Relaxed crystal structures

LuMnSi2 (Cmcm), relaxed in r2SCAN:
{"group": "Cmcm", "cell": {"a": 3.82, "b": 17.204, "c": 3.904}, "sites": [["Lu", "4c", 0, 0.1011, 0.25], ["Mn", "4c", 0, 0.7485, 0.25], ["Si", "4c", 0, 0.4649, 0.25], ["Si", "4c", 0, 0.3285, 0.25]]}

Lu2CrFeSi4 (Amm2), relaxed in r2SCAN:
{"group": "Amm2", "cell": {"a": 3.951, "b": 3.82, "c": 17.089}, "sites": [["Lu", "2a", 0, 0, 0.103], ["Lu", "2b", 0.5, 0, 0.9002], ["Cr", "2a", 0, 0, 0.7491], ["Fe", "2b", 0.5, 0, 0.254], ["Si", "2a", 0, 0, 0.4676], ["Si", "2b", 0.5, 0, 0.5361], ["Si", "2a", 0, 0, 0.3301], ["Si", "2b", 0.5, 0, 0.6734]]}

Lu2CrFeSi4 (Amm2), no spin, relaxed in r2SCAN:
{"group": "Amm2", "cell": {"a": 3.95, "b": 3.891, "c": 16.622}, "sites": [["Lu", "2a", 0, 0, 0.103], ["Lu", "2b", 0.5, 0, 0.8921], ["Cr", "2a", 0, 0, 0.7461], ["Fe", "2b", 0.5, 0, 0.2499], ["Si", "2a", 0, 0, 0.4632], ["Si", "2b", 0.5, 0, 0.534], ["Si", "2a", 0, 0, 0.3192], ["Si", "2b", 0.5, 0, 0.6774]]}

LuCoBeSi (Cmc21), relaxed in r2SCAN:
{"group": "Cmc2_1", "cell": {"a": 3.772, "b": 9.779, "c": 6.227}, "sites": [["Lu", "4a", 0, 0.4383, 0.25], ["Co", "4a", 0, 0.7116, 0.2471], ["Be", "4a", 0, 0.1728, 0.0599], ["Si", "4a", 0, 0.1668, 0.4359]]}

Lu2CoSi3 (P6/mmm), relaxed in r2SCAN:
{"group": "P6/mmm", "cell": {"a": 7.856, "c": 3.868}, "sites": [["Lu", "1a", 0, 0, 0], ["Lu", "3f", 0.5, 0, 0], ["Co", "2d", "1/3", "2/3", 0.5], ["Si", "6m", 0.1717, 0.3434, 0.5]]}

Lu2Ru3Zn3 (R-3m), relaxed in r2SCAN:
{"group": "R-3m", "cell": {"a": 4.543, "c": 21.759}, "sites": [["Zn", "3a", 0, 0, 0], ["Zn", "6c", 0, 0, 0.1246], ["Lu", "6c", 0, 0, 0.2546], ["Ru", "6c", 0, 0, 0.3834], ["Ru", "3b", 0, 0, 0.5]]}

LuCoBeSi (Cmcm), relaxed in r2SCAN:
{"group": "Cmcm", "cell": {"a": 3.969, "b": 14.672, "c": 3.913}, "sites": [["Lu", "4c", 0, 0.1071, 0.25], ["Be", "4c", 0, 0.7503, 0.25], ["Si", "4c", 0, 0.4508, 0.25], ["Co", "4c", 0, 0.2989, 0.25]]}

LuIrZnGe (F-43m), relaxed in r2SCAN:
{"group": "F-43m", "cell": {"a": 6.438}, "sites": [["Lu", "4a", 0, 0, 0], ["Ge", "4b", 0.5, 0.5, 0.5], ["Ir", "4c", 0.25, 0.25, 0.25], ["Zn", "4d", 0.75, 0.75, 0.75]]}

LuIrZnSn (F-43m), relaxed in r2SCAN:
{"group": "F-43m", "cell": {"a": 6.61}, "sites": [["Lu", "4a", 0, 0, 0], ["Sn", "4b", 0.5, 0.5, 0.5], ["Ir", "4c", 0.25, 0.25, 0.25], ["Zn", "4d", 0.75, 0.75, 0.75]]}

LuMnSi2 (I41/amd), relaxed in r2SCAN:
{"group": "I4_1/amd", "origin": 1, "cell": {"a": 3.854, "c": 34.599}, "sites": [["Mn", "4a", 0, 0, 0], ["Mn", "4b", 0, 0, 0.5], ["Lu", "8e", 0, 0, 0.1753], ["Si", "8e", 0, 0, 0.2892], ["Si", "8e", 0, 0, 0.3571]]}
